Relaxed surfaces of TlSe (I4/mcm)

Miller indices refer to the conventional cell with roughly a = 8.0 Å, c = 7.0 Å. A slab's termination, or an adsorbate's site, needn't be the most stable one. Unless it was free, the lattice is the bulk crystal's, which may come from another functional.

A (001) slab (12 Se and 12 Tl atoms), relaxed in r2SCAN+rVV10 with the first 12 atoms held:
24
Lattice="8.0224 0 0 0 8.0224 0 0 0 24.9414" pbc="T T F"
Se 5.457 1.445 10.714
Se 1.445 2.566 10.714
Se 6.577 5.457 10.714
Se 2.566 6.577 10.714
Tl 0 0 12.471
Tl 4.011 0 12.471
Tl 0 4.011 12.471
Tl 4.011 4.011 12.471
Se 2.566 1.445 14.228
Se 6.577 2.566 14.228
Se 1.445 5.457 14.228
Se 5.457 6.577 14.228
Se 2.631 1.556 7.084
Se 1.38 5.568 7.084
Tl 0.102 0.15 8.152
Tl 3.909 4.161 8.152
Tl 3.546 0.507 9.167
Tl 0.465 4.518 9.167
Tl 0.465 3.504 15.774
Tl 3.546 7.516 15.774
Tl 3.909 3.861 16.789
Tl 0.102 7.873 16.789
Se 1.38 2.455 17.858
Se 2.631 6.466 17.858

A (110) slab (12 Se and 12 Tl atoms), relaxed in r2SCAN+rVV10:
24
Lattice="6.6728 0 0 -2.9722 5.9743 0 0 0 31.4182" pbc="T T F"
Tl 0.925 1.494 7.516
Se 4.262 1.494 7.982
Tl 5.044 3.048 10.008
Se 1.094 3.313 10.02
Se -2.216 5.648 10.02
Tl 0.507 5.914 10.008
Se 4.262 1.494 12.07
Tl 0.925 1.494 12.837
Tl 2.775 4.481 12.913
Se -0.561 4.481 13.665
Tl 3.293 0.025 15.709
Se 5.973 0.378 15.709
Se 2.55 2.609 15.709
Tl -1.443 2.962 15.709
Se -0.561 4.481 17.753
Tl 2.775 4.481 18.506
Tl 0.925 1.494 18.581
Se 4.262 1.494 19.348
Tl 5.044 3.048 21.41
Se 1.094 3.313 21.398
Se -2.216 5.648 21.398
Tl 0.507 5.914 21.41
Se 4.262 1.494 23.436
Tl 0.925 1.494 23.902

A (312) slab (20 Se and 20 Tl atoms), relaxed in r2SCAN+rVV10 with the first 16 atoms held:
40
Lattice="6.6728 0 0 0.7284 16.4769 0 0 0 24.8508" pbc="T T F"
Se 2.411 3.369 10.573
Se 5.999 6.162 10.739
Tl 3.336 5.859 11.026
Tl 7.037 14.098 11.026
Se 4.374 13.795 11.314
Se 0.561 0.111 11.48
Tl 3.897 0.657 12.055
Tl 0.925 8.895 12.055
Se 4.262 9.441 12.629
Se 1.177 12.234 12.796
Tl 1.486 3.693 13.083
Tl 5.187 11.931 13.083
Se 5.496 3.39 13.371
Se 2.411 6.183 13.537
Tl 5.748 6.729 14.112
Tl 2.775 14.967 14.112
Se 5.683 0.964 7.385
Tl 4.847 13.288 8.007
Tl 0.913 5.066 8.37
Se 1.233 13.644 8.542
Tl 1.956 16.366 8.723
Se 4.87 16.447 8.817
Se 6.262 10.663 9.112
Se 2.548 7.644 9.211
Tl 5.047 8.53 9.712
Tl 2.634 11.198 10.038
Tl 5.737 2.703 10.202
Se 2.385 1.845 14.773
Se 6.063 15.564 15.023
Tl 6.342 1.489 15.095
Se 0.739 9.55 15.233
Tl 3.377 9.629 15.309
Se 4.26 12.217 15.564
Tl 0.727 12.506 16.035
Tl 2.813 5.063 16.501
Se 4.256 7.767 16.906
Se 5.744 4.838 17.004
Tl 3.668 0.459 17.165
Se 6.036 2.587 17.559
Tl 0.484 7.921 17.706

A (312) slab (20 Se and 20 Tl atoms), relaxed in r2SCAN+rVV10 with the first 16 atoms held:
40
Lattice="6.6728 0 0 0.7284 16.4769 0 0 0 24.8508" pbc="T T F"
Se 2.411 3.369 10.573
Se 5.999 6.162 10.739
Tl 3.336 5.859 11.026
Tl 7.037 14.098 11.026
Se 4.374 13.795 11.314
Se 0.561 0.111 11.48
Tl 3.897 0.657 12.055
Tl 0.925 8.895 12.055
Se 4.262 9.441 12.629
Se 1.177 12.234 12.796
Tl 1.486 3.693 13.083
Tl 5.187 11.931 13.083
Se 5.496 3.39 13.371
Se 2.411 6.183 13.537
Tl 5.748 6.729 14.112
Tl 2.775 14.967 14.112
Se 5.674 0.964 7.387
Tl 4.829 13.302 8.024
Tl 0.921 5.072 8.367
Se 1.231 13.642 8.536
Tl 1.936 16.352 8.731
Se 4.854 16.46 8.83
Se 6.254 10.664 9.099
Se 2.552 7.644 9.206
Tl 5.055 8.526 9.71
Tl 2.626 11.182 10.044
Tl 5.735 2.719 10.215
Se 2.392 1.856 14.782
Se 6.093 15.569 14.99
Tl 6.35 1.505 15.116
Se 0.744 9.546 15.231
Tl 3.383 9.632 15.314
Se 4.259 12.223 15.563
Tl 0.721 12.498 16.042
Tl 2.746 5.072 16.504
Se 4.265 7.77 16.902
Se 5.648 4.843 17.005
Tl 3.674 0.429 17.146
Se 5.993 2.593 17.567
Tl 0.494 7.852 17.674

A (112) slab (16 Se and 16 Tl atoms), relaxed in r2SCAN+rVV10:
32
Lattice="6.6728 0 0 0 11.3455 0 0 0 26.3486" pbc="T T F"
Tl 4.386 8.509 7.651
Se 2.727 2.836 8.191
Tl 2.432 5.876 8.844
Tl 2.432 11.142 8.844
Se 6.086 6.399 8.856
Se 6.086 10.619 8.856
Tl 0.403 2.836 9.952
Se 4.208 2.836 10.007
Tl 0.231 8.509 10.241
Se 2.951 8.509 10.69
Se 1.272 0.778 11.648
Se 1.272 4.895 11.648
Tl 4.639 5.738 11.669
Tl 4.639 11.28 11.669
Se 6.173 8.509 12.851
Tl 2.281 2.836 13.035
Tl 2.148 8.509 13.313
Se 4.929 2.836 13.498
Tl 6.463 0.065 14.679
Tl 6.463 5.608 14.679
Se 3.157 6.451 14.701
Se 3.157 10.568 14.701
Se 1.478 2.836 15.659
Tl 4.198 2.836 16.107
Se 0.221 8.509 16.341
Tl 4.026 8.509 16.396
Tl 1.997 0.203 17.505
Se 5.016 0.727 17.493
Se 5.016 4.946 17.493
Tl 1.997 5.47 17.505
Se 1.702 8.509 18.158
Tl 0.043 2.836 18.697

A (100) slab (12 Se and 12 Tl atoms), relaxed in r2SCAN+rVV10:
24
Lattice="7.0276 0 0 0 8.0224 0 0 0 25.3131" pbc="T T F"
Se 3.514 2.531 7.261
Se 0 5.492 7.261
Tl 1.757 4.011 8.587
Tl 5.271 4.011 8.587
Tl 1.757 0 8.779
Tl 5.271 0 8.779
Se 0 2.547 10.081
Se 3.514 5.476 10.081
Se 3.514 1.433 11.195
Se 0 6.589 11.195
Tl 1.757 0 12.657
Tl 5.271 0 12.657
Tl 1.757 4.011 12.657
Tl 5.271 4.011 12.657
Se 0 1.433 14.118
Se 3.514 6.589 14.118
Se 3.514 2.547 15.232
Se 0 5.476 15.232
Tl 1.757 0 16.535
Tl 5.271 0 16.535
Tl 1.757 4.011 16.726
Tl 5.271 4.011 16.726
Se 0 2.531 18.052
Se 3.514 5.492 18.052

A (323) slab (28 Se and 28 Tl atoms), relaxed in r2SCAN+rVV10 with the first 22 atoms held:
56
Lattice="10.6652 0 0 -0.7019 13.1436 0 0 0 25.3729" pbc="T T F"
Tl 1.86 9.423 10.67
Tl 7.192 9.423 10.67
Se 2.632 2.19 10.783
Se 4.104 11.921 11.364
Tl 4.877 4.687 11.476
Tl 10.209 4.687 11.476
Se 1.789 6.159 11.72
Se -0.385 11.624 12.04
Tl 1.86 13.095 12.283
Tl 7.192 13.095 12.283
Se 7.965 5.862 12.396
Se 10.139 2.45 12.977
Tl 4.877 8.36 13.09
Tl 10.209 8.36 13.09
Se 7.122 9.832 13.333
Se 5.649 2.153 13.653
Tl 2.562 3.624 13.896
Tl 7.894 3.624 13.896
Se 2.632 9.535 14.009
Se 4.806 6.122 14.59
Tl -0.456 12.032 14.703
Tl 4.877 12.032 14.703
Tl 2.161 2.582 7.338
Se 4.403 0.366 7.365
Tl 8.053 1.197 7.779
Se 1.702 12.338 8.021
Se 3.935 4.84 8.13
Se 0.168 8.037 8.176
Tl 4.203 10.471 8.286
Tl 9.918 11.056 8.791
Se 10.218 4.136 8.854
Tl 7.2 5.523 8.919
Tl 1.76 5.884 9.004
Se 7.063 11.518 9.053
Tl 4.977 1.079 9.9
Tl -0.055 1.216 9.962
Se 9.364 7.742 10.02
Se 7.14 2.529 10.158
Se 4.981 7.883 10.449
Se 2.458 0.429 14.924
Se 0.298 5.783 15.214
Se 8.739 0.57 15.353
Tl 7.493 7.095 15.411
Tl 2.461 7.232 15.473
Se -0.326 9.938 16.32
Tl 5.678 2.428 16.369
Tl 0.238 2.789 16.454
Se 7.885 4.176 16.519
Tl 7.484 10.399 16.581
Tl 2.534 10.985 17.087
Se 7.27 0.275 17.197
Se 3.503 3.471 17.243
Se 5.035 9.117 17.351
Tl 10.051 7.115 17.594
Tl 5.278 5.73 18.035
Se 3.036 7.946 18.008

A (111) slab (40 Se and 40 Tl atoms), relaxed in r2SCAN+rVV10 with the first 24 atoms held:
80
Lattice="10.6652 0 0 1.4039 19.215 0 0 0 25.4352" pbc="T T F"
Se 4.806 0.331 10.998
Se 10.841 9.938 10.998
Se 0.317 0.737 11.614
Se 2.491 4.199 11.614
Se 6.351 10.344 11.614
Se 8.526 13.806 11.614
Se 8.667 4.605 12.231
Se 4.036 14.212 12.231
Tl 0.246 3.195 12.718
Tl 5.579 3.195 12.718
Tl 3.263 7.999 12.718
Tl 8.596 7.999 12.718
Tl 0.948 12.802 12.718
Tl 6.281 12.802 12.718
Tl 3.965 17.606 12.718
Tl 9.298 17.606 12.718
Se 5.508 6.589 13.205
Se 11.543 16.196 13.205
Se 7.824 0.849 13.821
Se 1.019 6.995 13.821
Se 3.193 10.457 13.821
Se 7.053 16.602 13.821
Se 3.334 1.255 14.438
Se 9.368 10.863 14.438
Se 6.79 1.62 7.366
Se 2.526 1.817 7.885
Se 8.203 11.547 7.92
Se 4.676 17.047 7.858
Tl 10.28 0.528 8.117
Tl 2.454 4.814 8.246
Tl 4.714 0.173 8.257
Tl 10.274 8.784 8.318
Se 6.163 12.774 8.251
Tl 8.688 14.62 8.296
Se 10.384 3.585 8.473
Se 5.996 3.52 8.599
Tl 5.66 9.612 8.576
Tl 3.73 14.162 9.046
Tl 8.321 4.888 9.236
Se 11.518 13.662 9.377
Se 7.814 7.452 9.524
Se 3.125 17.625 9.567
Se 9.399 17.588 10.025
Se 3.124 8.072 10.054
Tl 5.165 5.966 10.323
Tl 11.565 16.018 10.444
Tl 2.573 1.686 10.545
Tl 7.893 1.605 10.583
Tl 3.075 11.107 10.611
Tl 8.698 11.322 10.574
Tl 6.413 16.169 10.609
Tl 11.082 6.433 10.736
Tl 3.093 4.76 14.699
Tl 0.435 0.087 14.824
Tl 9.166 14.239 14.826
Tl 0.936 9.507 14.89
Tl 6.282 9.588 14.852
Tl 6.881 19.086 14.861
Tl 4.014 14.391 14.992
Tl 9.01 5.227 15.112
Se 0.385 3.122 15.381
Se 6.179 12.82 15.41
Se 6.361 3.742 15.911
Se 1.789 12.784 15.869
Se 4.061 16.746 16.058
Tl 5.854 6.306 16.199
Tl 11.848 16.246 16.389
Se 8.179 7.674 16.836
Tl 8.514 1.581 16.859
Se 3.791 7.608 16.962
Tl 3.9 2.409 17.118
Tl 6.891 15.789 17.139
Tl 1.055 6.379 17.189
Tl 9.461 11.02 17.179
Se 9.416 17.634 17.184
Tl 3.895 10.666 17.318
Se 0.984 9.377 17.55
Se 7.375 18.862 17.516
Se 10.903 13.361 17.577
Se 7.385 9.574 18.07

A (211) slab (16 Se and 16 Tl atoms), relaxed in r2SCAN+rVV10:
32
Lattice="6.6728 0 0 -1.1219 10.606 0 0 0 25.584" pbc="T T F"
Tl 2.919 6.786 7.369
Se 0.633 1.176 7.452
Tl 3.157 1.781 7.949
Se -0.666 7.16 7.915
Se 4.316 4.019 8.048
Se 2.93 9.943 8.552
Tl 0.255 9.543 8.678
Tl 0.689 4.368 8.812
Tl 5.828 1.716 10.422
Tl 5.208 7.12 10.507
Se 2.526 6.755 10.594
Se 2.326 2.131 11.15
Se -0.53 9.475 11.303
Tl 3.337 4.492 11.805
Se 6.007 4.893 11.774
Tl 2.737 9.853 11.919
Tl 0.964 7.332 13.665
Se 5.488 1.685 13.81
Tl 1.486 2.087 13.779
Se 4.231 7.709 14.281
Se 2.496 4.447 14.434
Se 1.175 10.429 14.989
Tl 5.166 10.064 15.077
Tl 5.667 4.863 15.162
Tl 4.134 2.211 16.772
Tl 3.446 7.642 16.906
Se 0.771 7.241 17.032
Se 0.507 2.56 17.536
Tl 1.665 4.798 17.635
Se 4.367 10.024 17.669
Se 4.19 5.403 18.132
Tl 0.782 10.399 18.215
